Relaxed structures from a DFT study of Ru on Mo's site at the 1/2⟨111⟩ screw dislocation in Mo (Im-3m)

They can include metastable forms and reference structures, such as a clean host or a free molecule. Learned potentials proposed many of the starting structures, and made any amorphous part.

The defect in the dipole's cell (Mo692Ru), relaxed in PBEsol with the first 510 atoms held:
693
Lattice="26.8772 -24.396 1.3538 26.8772 24.396 -1.3538 0 0 8.1315" pbc="T T T"
Mo 27.551 21.079 -1.038
Mo 14.741 12.197 -0.55
Mo 18.612 9.994 -0.378
Mo 18.611 14.401 -0.379
Mo 18.619 5.584 -0.28
Mo 22.465 7.778 -0.258
Mo 26.304 9.98 -0.275
Mo 22.466 12.197 -0.3
Mo 26.304 14.414 -0.275
Mo 22.464 16.616 -0.258
Mo 30.125 16.645 -0.294
Mo 30.104 3.303 -0.164
Mo 26.291 5.543 -0.197
Mo 26.291 18.851 -0.195
Mo 30.104 21.093 -0.162
Mo 18.591 1.157 -0.052
Mo 9.552 3.385 -0.087
Mo 22.445 3.35 -0.132
Mo 26.25 1.105 -0.048
Mo 26.25 23.29 -0.046
Mo 9.573 7.785 0.066
Mo 33.864 -3.379 0.217
Mo 18.54 -3.298 0.217
Mo 37.721 -1.165 0.218
Mo 14.756 -1.093 0.219
Mo 46.767 -3.369 0.291
Mo 13.46 5.582 0.335
Mo 13.452 9.99 0.295
Mo 42.921 -1.168 0.367
Mo 4.481 -1.073 0.375
Mo 50.574 -1.123 0.409
Mo 46.715 1.072 0.525
Mo 8.275 1.167 0.533
Mo 17.328 7.789 0.514
Mo 17.321 12.197 0.467
Mo 37.745 -9.991 0.606
Mo 37.737 -5.582 0.565
Mo 4.43 3.369 0.609
Mo 21.183 9.991 0.593
Mo 25.027 12.197 0.622
Mo 21.183 14.403 0.593
Mo 28.854 14.42 0.602
Mo 13.476 1.164 0.683
Mo 17.332 3.379 0.684
Mo 28.844 5.531 0.683
Mo 21.181 5.573 0.682
Mo 25.023 7.767 0.661
Mo 25.022 16.627 0.661
Mo 21.18 18.821 0.681
Mo 28.843 18.864 0.685
Mo 41.624 -7.786 0.834
Mo 10.882 -3.336 0.824
Mo 28.804 1.088 0.845
Mo 24.998 3.333 0.777
Mo 8.274 5.585 0.841
Mo 24.997 21.062 0.779
Mo 24.946 -1.106 0.948
Mo 21.143 1.14 0.86
Mo 28.752 -3.35 1.032
Mo 41.644 -3.385 0.987
Mo 32.605 -1.158 0.952
Mo 17.288 -1.068 1.019
Mo 24.905 -18.852 1.096
Mo 45.495 -5.585 1.072
Mo 24.905 -5.544 1.097
Mo 21.092 -3.304 1.065
Mo 12.16 3.405 1.129
Mo 12.16 7.783 1.13
Mo 32.578 -18.811 1.182
Mo 28.732 -16.617 1.158
Mo 24.893 -14.415 1.175
Mo 28.731 -12.198 1.2
Mo 24.893 -9.98 1.175
Mo 21.071 -7.75 1.196
Mo 28.732 -7.779 1.159
Mo 32.578 -5.584 1.18
Mo 49.321 -3.351 1.222
Mo 7.031 -1.067 1.238
Mo 32.585 -14.402 1.279
Mo 32.585 -9.994 1.279
Mo 36.428 -3.385 1.264
Mo 45.468 -1.158 1.301
Mo 16.033 9.992 1.327
Mo 16.033 14.403 1.326
Mo 36.455 -12.198 1.45
Mo 36.449 -7.785 1.418
Mo 13.438 -3.337 1.432
Mo 3.176 1.141 1.397
Mo 49.269 1.088 1.41
Mo 16.046 5.584 1.418
Mo 19.9 7.787 1.502
Mo 23.747 9.985 1.53
Mo 19.897 12.197 1.456
Mo 27.58 12.197 1.513
Mo 23.747 14.409 1.53
Mo 19.899 16.607 1.502
Mo 31.394 18.871 1.538
Mo 40.328 -9.991 1.648
Mo 10.846 1.166 1.581
Mo 6.988 3.379 1.576
Mo 19.891 3.368 1.649
Mo 23.737 5.558 1.61
Mo 27.576 7.757 1.552
Mo 27.576 16.637 1.553
Mo 23.736 18.836 1.611
Mo 40.336 -5.583 1.687
Mo 31.358 1.073 1.729
Mo 16.045 1.166 1.726
Mo 27.551 3.316 1.671
Mo 27.551 21.079 1.672
Mo 27.5 -23.273 1.845
Mo 27.5 -1.123 1.845
Mo 23.697 1.122 1.766
Mo 23.645 -21.079 1.938
Mo 44.204 -7.79 1.866
Mo 23.645 -3.317 1.94
Mo 35.151 -1.167 1.885
Mo 19.838 -1.074 1.882
Mo 10.861 5.582 1.923
Mo 27.46 -18.837 2
Mo 27.46 -5.559 2.001
Mo 31.305 -3.369 1.962
Mo 44.208 -3.379 2.035
Mo 5.78 -3.297 2.04
Mo 40.35 -1.167 2.029
Mo 9.564 -1.092 2.039
Mo 23.621 -16.638 2.058
Mo 31.297 -16.608 2.109
Mo 27.449 -14.409 2.081
Mo 23.616 -12.198 2.098
Mo 27.449 -9.986 2.081
Mo 23.62 -7.758 2.059
Mo 31.297 -7.788 2.109
Mo 19.802 -5.525 2.075
Mo 15.989 -3.308 2.129
Mo 31.3 -12.198 2.155
Mo 35.15 -5.585 2.193
Mo 1.927 -1.089 2.201
Mo 48.02 -1.142 2.214
Mo 14.747 7.785 2.193
Mo 14.741 12.197 2.161
Mo 35.164 -14.403 2.285
Mo 35.163 -9.993 2.284
Mo 51.823 1.105 2.303
Mo 5.729 1.157 2.31
Mo 14.768 3.384 2.347
Mo 18.612 9.994 2.332
Mo 18.611 14.401 2.332
Mo 47.969 3.303 2.419
Mo 18.619 5.584 2.431
Mo 26.304 9.98 2.436
Mo 22.466 12.197 2.411
Mo 26.304 14.414 2.436
Mo 30.125 16.645 2.417
Mo 39.037 -12.198 2.483
Mo 39.036 -7.784 2.481
Mo 39.037 -3.406 2.482
Mo 12.159 -1.109 2.486
Mo 30.104 3.303 2.546
Mo 26.291 5.543 2.514
Mo 22.465 7.778 2.452
Mo 22.464 16.616 2.452
Mo 26.291 18.851 2.515
Mo 30.104 21.093 2.549
Mo 9.552 3.385 2.624
Mo 22.445 3.35 2.579
Mo 26.25 1.105 2.663
Mo 18.591 1.157 2.659
Mo 26.25 23.29 2.665
Mo 26.199 -21.062 2.832
Mo 42.922 -5.586 2.769
Mo 8.331 -3.307 2.838
Mo 26.198 -3.333 2.834
Mo 22.392 -1.089 2.766
Mo 30.053 -1.141 2.751
Mo 9.573 7.785 2.777
Mo 22.353 -18.865 2.926
Mo 30.016 -18.822 2.929
Mo 26.174 -16.628 2.949
Mo 26.174 -7.768 2.95
Mo 30.016 -5.574 2.929
Mo 22.352 -5.531 2.928
Mo 33.864 -3.379 2.928
Mo 18.54 -3.298 2.928
Mo 37.721 -1.165 2.929
Mo 14.756 -1.093 2.93
Mo 30.013 -14.404 3.018
Mo 26.17 -12.198 2.989
Mo 22.342 -9.975 3.01
Mo 30.013 -9.992 3.018
Mo 46.767 -3.369 3.001
Mo 13.46 5.582 3.046
Mo 13.452 9.99 3.005
Mo 33.869 -16.606 3.099
Mo 33.875 -12.198 3.144
Mo 33.869 -7.79 3.097
Mo 42.921 -1.168 3.078
Mo 4.481 -1.073 3.086
Mo 50.574 -1.123 3.12
Mo 46.715 1.072 3.236
Mo 8.275 1.167 3.243
Mo 17.328 7.789 3.224
Mo 17.321 12.197 3.178
Mo 37.745 -14.406 3.317
Mo 37.745 -9.991 3.316
Mo 37.737 -5.582 3.276
Mo 4.43 3.369 3.32
Mo 21.183 9.991 3.303
Mo 25.027 12.197 3.332
Mo 21.183 14.403 3.303
Mo 28.854 14.42 3.313
Mo 13.476 1.164 3.394
Mo 17.332 3.379 3.394
Mo 28.844 5.531 3.393
Mo 21.181 5.573 3.393
Mo 25.023 7.767 3.371
Mo 25.022 16.627 3.372
Mo 21.18 18.821 3.392
Mo 28.844 18.864 3.396
Mo 41.624 -7.786 3.545
Mo 10.882 -3.336 3.535
Mo 24.998 3.333 3.488
Mo 24.997 21.062 3.489
Mo 21.143 1.14 3.571
Mo 28.804 1.088 3.556
Mo 8.274 5.585 3.552
Mo 28.753 -21.045 3.743
Mo 28.752 -3.35 3.743
Mo 41.644 -3.385 3.697
Mo 32.605 -1.158 3.663
Mo 17.288 -1.068 3.73
Mo 24.946 -1.106 3.658
Mo 24.905 -18.852 3.806
Mo 45.495 -5.585 3.782
Mo 24.905 -5.544 3.808
Mo 21.092 -3.304 3.775
Mo 12.16 3.405 3.839
Mo 12.16 7.783 3.84
Mo 32.578 -18.811 3.893
Mo 28.732 -16.617 3.869
Mo 24.893 -14.415 3.885
Mo 28.731 -12.198 3.911
Mo 24.893 -9.98 3.886
Mo 21.071 -7.75 3.906
Mo 28.732 -7.779 3.869
Mo 32.578 -5.584 3.891
Mo 49.321 -3.351 3.932
Mo 7.031 -1.067 3.949
Mo 32.585 -14.402 3.989
Mo 32.585 -9.994 3.989
Mo 36.429 -3.385 3.975
Mo 45.468 -1.158 4.011
Mo 16.033 9.992 4.037
Mo 16.033 14.403 4.036
Mo 36.449 -7.785 4.129
Mo 13.438 -3.337 4.143
Mo 3.176 1.141 4.108
Mo 49.269 1.088 4.12
Mo 16.046 5.584 4.129
Mo 36.455 -12.198 4.161
Mo 19.9 7.787 4.213
Mo 23.747 9.985 4.24
Mo 19.897 12.197 4.166
Mo 27.58 12.197 4.223
Mo 23.747 14.409 4.24
Mo 19.899 16.607 4.212
Mo 31.394 18.871 4.248
Mo 10.846 1.166 4.292
Mo 6.988 3.379 4.286
Mo 23.737 5.558 4.321
Mo 27.576 7.757 4.262
Mo 27.576 16.637 4.264
Mo 23.736 18.836 4.321
Mo 40.328 -9.991 4.359
Mo 40.336 -5.583 4.398
Mo 31.358 1.073 4.439
Mo 16.045 1.166 4.437
Mo 27.551 3.316 4.381
Mo 19.891 3.368 4.359
Mo 27.551 21.079 4.383
Mo 23.697 1.122 4.476
Mo 27.5 -23.273 4.556
Mo 23.645 -21.079 4.649
Mo 44.204 -7.79 4.576
Mo 35.151 -1.167 4.596
Mo 19.838 -1.074 4.593
Mo 27.5 -1.123 4.556
Mo 10.861 5.582 4.634
Mo 27.46 -18.837 4.71
Mo 27.46 -5.559 4.711
Mo 31.305 -3.369 4.673
Mo 44.209 -3.379 4.746
Mo 23.645 -3.317 4.651
Mo 40.351 -1.167 4.739
Mo 9.564 -1.092 4.749
Mo 23.621 -16.638 4.768
Mo 31.297 -16.608 4.82
Mo 27.449 -14.409 4.792
Mo 23.616 -12.198 4.809
Mo 27.449 -9.986 4.792
Mo 23.62 -7.758 4.77
Mo 31.297 -7.788 4.819
Mo 19.802 -5.525 4.785
Mo 5.78 -3.298 4.751
Mo 15.989 -3.308 4.839
Mo 31.3 -12.198 4.865
Mo 35.15 -5.585 4.903
Mo 1.927 -1.089 4.911
Mo 48.02 -1.142 4.924
Mo 14.747 7.785 4.903
Mo 14.741 12.197 4.871
Mo 35.164 -14.403 4.996
Mo 35.163 -9.993 4.995
Mo 51.823 1.105 5.013
Mo 5.729 1.157 5.021
Mo 18.612 9.994 5.043
Mo 18.611 14.401 5.042
Mo 47.969 3.303 5.129
Mo 14.768 3.384 5.058
Mo 18.619 5.584 5.141
Mo 26.304 9.98 5.146
Mo 22.466 12.197 5.121
Mo 26.304 14.414 5.146
Mo 30.125 16.645 5.127
Mo 39.037 -12.198 5.193
Mo 39.036 -7.784 5.192
Mo 39.037 -3.406 5.193
Mo 12.159 -1.109 5.196
Mo 26.291 5.543 5.224
Mo 22.465 7.778 5.163
Mo 22.464 16.616 5.163
Mo 26.291 18.851 5.226
Mo 30.104 3.303 5.257
Mo 9.552 3.385 5.334
Mo 22.445 3.35 5.289
Mo 30.104 21.093 5.259
Mo 26.25 1.105 5.373
Mo 18.591 1.157 5.369
Mo 26.25 23.29 5.375
Mo 26.199 -21.062 5.543
Mo 42.922 -5.586 5.48
Mo 8.331 -3.307 5.549
Mo 26.198 -3.333 5.544
Mo 22.392 -1.089 5.476
Mo 30.053 -1.141 5.462
Mo 9.573 7.785 5.487
Mo 22.353 -18.865 5.636
Mo 30.016 -18.822 5.64
Mo 30.016 -5.574 5.639
Mo 22.352 -5.531 5.639
Mo 33.864 -3.379 5.638
Mo 18.54 -3.298 5.638
Mo 37.721 -1.164 5.639
Mo 14.756 -1.093 5.64
Mo 26.174 -16.628 5.66
Mo 30.013 -14.404 5.729
Mo 26.17 -12.198 5.7
Mo 22.342 -9.975 5.72
Mo 30.013 -9.992 5.729
Mo 26.174 -7.768 5.661
Mo 46.767 -3.369 5.712
Mo 13.452 9.99 5.716
Mo 33.869 -16.606 5.809
Mo 33.869 -7.79 5.808
Mo 42.921 -1.168 5.788
Mo 4.481 -1.073 5.796
Mo 50.574 -1.123 5.83
Mo 13.46 5.582 5.756
Mo 33.875 -12.198 5.854
Mo 46.715 1.072 5.946
Mo 17.328 7.789 5.935
Mo 17.321 12.197 5.888
Mo 37.745 -14.406 6.027
Mo 37.745 -9.991 6.027
Mo 37.737 -5.582 5.986
Mo 8.275 1.167 5.954
Mo 4.43 3.369 6.03
Mo 21.183 9.991 6.014
Mo 25.027 12.197 6.043
Mo 21.183 14.403 6.014
Mo 28.854 14.42 6.024
Mo 13.476 1.164 6.105
Mo 17.332 3.379 6.105
Mo 28.844 5.531 6.104
Mo 21.181 5.573 6.103
Mo 25.023 7.767 6.082
Mo 25.022 16.627 6.083
Mo 21.18 18.821 6.103
Mo 28.844 18.864 6.107
Mo 10.882 -3.336 6.245
Mo 24.998 3.333 6.198
Mo 24.997 21.062 6.2
Mo 41.624 -7.786 6.255
Mo 21.143 1.14 6.281
Mo 28.804 1.088 6.266
Mo 8.274 5.585 6.262
Mo 41.644 -3.385 6.408
Mo 32.605 -1.158 6.374
Mo 17.288 -1.068 6.44
Mo 24.946 -1.106 6.369
Mo 28.753 -21.045 6.454
Mo 24.905 -18.852 6.517
Mo 45.495 -5.585 6.493
Mo 24.905 -5.544 6.518
Mo 28.752 -3.35 6.453
Mo 21.092 -3.304 6.486
Mo 32.578 -18.811 6.603
Mo 28.732 -16.617 6.579
Mo 24.893 -14.415 6.596
Mo 28.731 -12.198 6.621
Mo 24.893 -9.98 6.596
Mo 21.071 -7.75 6.617
Mo 28.732 -7.779 6.58
Mo 32.578 -5.584 6.601
Mo 49.321 -3.351 6.643
Mo 12.16 3.405 6.55
Mo 12.16 7.783 6.551
Mo 32.585 -14.402 6.7
Mo 32.585 -9.994 6.7
Mo 36.428 -3.385 6.685
Mo 45.468 -1.158 6.722
Mo 7.031 -1.067 6.659
Mo 16.033 9.992 6.748
Mo 16.033 14.403 6.747
Mo 36.449 -7.785 6.839
Mo 3.176 1.141 6.819
Mo 49.269 1.088 6.83
Mo 16.046 5.584 6.839
Mo 36.455 -12.198 6.871
Mo 13.438 -3.337 6.854
Mo 19.9 7.787 6.924
Mo 19.897 12.197 6.877
Mo 27.58 12.197 6.934
Mo 19.899 16.607 6.923
Mo 10.846 1.166 7.003
Mo 6.988 3.379 6.997
Mo 23.737 5.558 7.032
Mo 27.576 7.757 6.973
Mo 23.747 9.985 6.951
Mo 23.747 14.409 6.951
Mo 27.576 16.637 6.974
Mo 23.736 18.836 7.032
Mo 31.394 18.871 6.959
Mo 40.328 -9.991 7.069
Mo 40.336 -5.583 7.108
Mo 31.358 1.073 7.149
Mo 16.045 1.166 7.148
Mo 27.551 3.316 7.092
Mo 19.891 3.368 7.07
Mo 23.697 1.122 7.187
Mo 27.5 -23.273 7.266
Mo 44.204 -7.79 7.287
Mo 35.152 -1.167 7.306
Mo 19.838 -1.074 7.304
Mo 27.5 -1.123 7.266
Mo 10.861 5.582 7.345
Mo 23.645 -21.079 7.359
Mo 27.46 -18.837 7.421
Mo 27.46 -5.559 7.421
Mo 31.305 -3.369 7.383
Mo 23.645 -3.317 7.361
Mo 40.351 -1.167 7.449
Mo 23.621 -16.638 7.479
Mo 31.297 -16.608 7.53
Mo 27.449 -14.409 7.502
Mo 23.616 -12.198 7.519
Mo 27.449 -9.986 7.502
Mo 23.62 -7.758 7.48
Mo 31.297 -7.788 7.529
Mo 19.802 -5.525 7.496
Mo 44.209 -3.379 7.457
Mo 5.78 -3.297 7.462
Mo 15.989 -3.308 7.55
Mo 9.564 -1.092 7.46
Mo 31.3 -12.198 7.575
Mo 35.15 -5.585 7.614
Mo 1.927 -1.089 7.622
Mo 48.02 -1.142 7.634
Mo 14.747 7.785 7.614
Mo 35.164 -14.403 7.705
Mo 35.163 -9.993 7.705
Mo 51.823 1.105 7.724
Mo 5.729 1.157 7.732
Mo 47.969 3.303 7.84
Mo 14.768 3.384 7.769
Mo 39.037 -12.198 7.903
Mo 39.036 -7.784 7.902
Mo 39.037 -3.406 7.904
Mo 12.159 -1.109 7.907
Mo 42.922 -5.586 8.191
Mo 22.392 -1.089 8.187
Mo 30.053 -1.141 8.172
Mo 26.199 -21.062 8.253
Mo 22.353 -18.865 8.346
Mo 30.016 -5.574 8.349
Mo 22.352 -5.531 8.349
Mo 8.33 -3.307 8.26
Mo 26.198 -3.333 8.254
Mo 30.016 -18.822 8.35
Mo 26.174 -16.628 8.37
Mo 30.013 -14.404 8.439
Mo 26.17 -12.198 8.41
Mo 22.342 -9.975 8.43
Mo 30.013 -9.992 8.439
Mo 26.174 -7.768 8.371
Mo 33.869 -16.606 8.519
Mo 33.869 -7.79 8.518
Mo 33.875 -12.198 8.564
Mo 37.745 -14.406 8.737
Mo 28.753 -21.045 9.164
Mo 37.75 12.206 -0.611
Mo 33.944 9.977 -0.444
Mo 33.945 14.417 -0.444
Mo 30.126 7.75 -0.295
Mo 30.129 12.198 -0.337
Mo 44.129 5.528 -0.098
Mo 40.314 3.34 0.074
Mo 40.295 7.801 0.129
Mo 40.296 12.168 0.143
Mo 36.503 9.982 0.339
Mo 36.485 5.538 0.415
Mo 36.484 14.421 0.354
Mo 14.706 -5.546 0.492
Mo 32.672 7.75 0.538
Mo 32.672 12.197 0.496
Mo 32.672 16.646 0.539
Mo 28.855 9.975 0.602
Mo 10.887 -7.774 0.749
Mo 36.441 1.093 0.682
Mo 32.657 3.297 0.684
Mo 46.679 5.525 0.718
Mo 42.864 3.309 0.771
Mo 42.855 7.759 0.917
Mo 7.067 -5.528 0.996
Mo 39.036 1.109 1.125
Mo 39.034 5.562 1.126
Mo 39.031 9.986 1.135
Mo 21.072 -16.646 1.193
Mo 21.069 -12.198 1.237
Mo 17.259 -14.42 1.344
Mo 17.251 -9.978 1.343
Mo 17.253 -5.528 1.26
Mo 35.218 7.76 1.336
Mo 35.217 12.196 1.304
Mo 35.22 16.634 1.337
Mo 31.4 9.973 1.448
Mo 31.401 14.422 1.449
Mo 13.432 -7.774 1.505
Mo 35.21 3.312 1.485
Mo 31.395 5.524 1.536
Mo 41.631 1.093 1.572
Mo 45.416 3.298 1.57
Mo 9.614 -5.545 1.763
Mo 41.577 5.557 1.839
Mo 41.579 9.981 1.899
Mo 37.764 7.774 2.106
Mo 37.763 12.194 2.093
Mo 19.793 -14.423 2.161
Mo 19.796 -9.974 2.162
Mo 37.76 3.338 2.181
Mo 15.979 -12.2 2.304
Mo 15.978 -7.761 2.275
Mo 33.952 9.977 2.263
Mo 33.945 14.419 2.268
Mo 44.164 1.068 2.373
Mo 33.944 5.527 2.353
Mo 30.126 7.75 2.416
Mo 30.129 12.197 2.374
Mo 12.158 -9.992 2.48
Mo 12.16 -5.557 2.482
Mo 33.91 1.068 2.591
Mo 44.13 5.527 2.612
Mo 40.315 3.338 2.783
Mo 40.309 7.773 2.859
Mo 40.31 12.194 2.873
Mo 22.342 -14.42 3.008
Mo 18.525 -16.647 3.071
Mo 18.524 -12.198 3.115
Mo 18.524 -7.751 3.073
Mo 36.496 5.557 3.127
Mo 36.495 9.982 3.067
Mo 36.495 14.402 3.067
Mo 14.706 -5.546 3.202
Mo 32.672 7.749 3.248
Mo 32.672 12.198 3.206
Mo 32.672 16.645 3.249
Mo 14.701 -9.995 3.254
Mo 28.855 9.975 3.312
Mo 36.443 1.094 3.392
Mo 32.657 3.298 3.394
Mo 46.679 5.524 3.429
Mo 10.887 -7.772 3.461
Mo 42.864 3.311 3.48
Mo 42.855 7.76 3.629
Mo 7.067 -5.529 3.707
Mo 39.039 1.109 3.834
Mo 39.038 5.562 3.839
Mo 39.043 9.985 3.831
Mo 21.071 -16.646 3.904
Mo 21.068 -12.198 3.947
Mo 17.252 -5.529 3.97
Mo 35.219 7.76 4.048
Mo 35.218 12.196 4.016
Mo 35.219 16.636 4.046
Mo 17.244 -14.42 4.057
Mo 17.252 -9.977 4.053
Mo 13.432 -7.772 4.214
Mo 35.209 3.31 4.193
Mo 31.395 5.525 4.247
Mo 31.403 9.973 4.159
Mo 31.401 14.421 4.16
Mo 41.633 1.092 4.282
Mo 45.416 3.297 4.28
Mo 9.615 -5.545 4.473
Mo 41.588 5.537 4.55
Mo 41.57 9.981 4.627
Mo 37.779 7.802 4.836
Mo 37.778 12.167 4.823
Mo 19.796 -14.423 4.871
Mo 19.795 -9.973 4.873
Mo 37.76 3.34 4.889
Mo 15.98 -12.2 5.016
Mo 15.977 -7.763 4.984
Mo 33.938 9.976 4.975
Mo 33.946 14.419 4.978
Mo 44.165 1.067 5.083
Mo 33.945 5.528 5.063
Mo 30.125 7.75 5.126
Mo 30.127 12.197 5.084
Mo 12.161 -9.992 5.194
Mo 12.161 -5.557 5.193
Mo 33.909 1.067 5.301
Mo 44.129 5.529 5.323
Mo 40.315 3.34 5.496
Mo 40.324 7.762 5.562
Mo 22.342 -14.42 5.718
Mo 18.525 -16.646 5.781
Mo 18.524 -12.198 5.825
Mo 18.524 -7.751 5.783
Mo 36.492 5.549 5.831
Mo 36.468 9.982 5.773
Mo 36.491 14.41 5.771
Mo 14.707 -5.546 5.912
Mo 32.673 12.197 5.917
Mo 14.712 -9.976 5.966
Mo 32.673 7.75 5.959
Mo 28.855 9.975 6.023
Mo 32.672 16.645 5.96
Mo 36.442 1.093 6.103
Mo 32.657 3.298 6.105
Mo 46.68 5.525 6.139
Mo 10.887 -7.774 6.171
Mo 42.866 3.306 6.192
Mo 42.854 7.76 6.34
Mo 7.067 -5.528 6.417
Mo 39.038 1.111 6.545
Mo 39.036 5.566 6.548
Ru 39.037 9.986 6.549
Mo 21.071 -16.646 6.614
Mo 21.068 -12.198 6.658
Mo 17.253 -5.529 6.68
Mo 35.219 12.195 6.725
Mo 17.253 -14.42 6.763
Mo 17.252 -9.979 6.765
Mo 35.22 7.76 6.758
Mo 35.217 16.639 6.757
Mo 13.447 -12.19 6.93
Mo 13.432 -7.774 6.926
Mo 35.207 3.306 6.904
Mo 31.399 9.973 6.869
Mo 31.401 14.422 6.87
Mo 41.632 1.092 6.993
Mo 45.417 3.297 6.991
Mo 31.395 5.524 6.958
Mo 9.614 -5.545 7.184
Mo 41.582 5.549 7.266
Mo 41.606 9.982 7.325
Mo 37.75 7.762 7.534
Mo 19.797 -14.423 7.582
Mo 19.796 -9.974 7.583
Mo 37.759 3.34 7.6
Mo 15.978 -12.201 7.726
Mo 15.98 -7.758 7.696
Mo 44.164 1.067 7.794
Mo 33.944 5.529 7.773
Mo 12.159 -9.997 7.903
Mo 12.161 -5.557 7.903
Mo 33.909 1.068 8.013
Mo 22.342 -14.42 8.429
Mo 18.524 -16.646 8.492
Mo 18.523 -12.199 8.536
Mo 18.524 -7.751 8.494
Mo 14.706 -9.987 8.68
